Relaxed structures from a DFT study of gaseous Hf(OEt); name: ethoxohafnium

They can include metastable forms and fragments. An ion may have rearranged or come apart. Learned potentials proposed many of the starting structures.

The neutral form of Hf(OEt) (2 C, 5 H, 1 Hf and 1 O atoms, doublet), relaxed in ωB97X-D3(BJ):
9
pbc="F F F"
Hf 2.83 -1.438 -0.001
C -1.016 -0.169 -0.208
C 0.243 0.57 0.21
O 1.37 -0.271 0.132
H -1.185 -1.032 0.441
H -1.883 0.493 -0.141
H -0.926 -0.523 -1.237
H 0.414 1.437 -0.437
H 0.153 0.932 1.24

The cation of Hf(OEt) (2 C, 5 H, 1 Hf and 1 O atoms, charge +1, singlet), relaxed in ωB97X-D3(BJ):
9
pbc="F F F"
Hf -2.998 -0.587 -0.629
C 0.94 0.087 -0.461
C -0.088 0.081 0.645
O -1.404 -0.217 0.097
H 1.001 -0.889 -0.947
H 0.714 0.852 -1.205
H 1.917 0.312 -0.027
H -0.185 1.05 1.135
H 0.102 -0.689 1.393
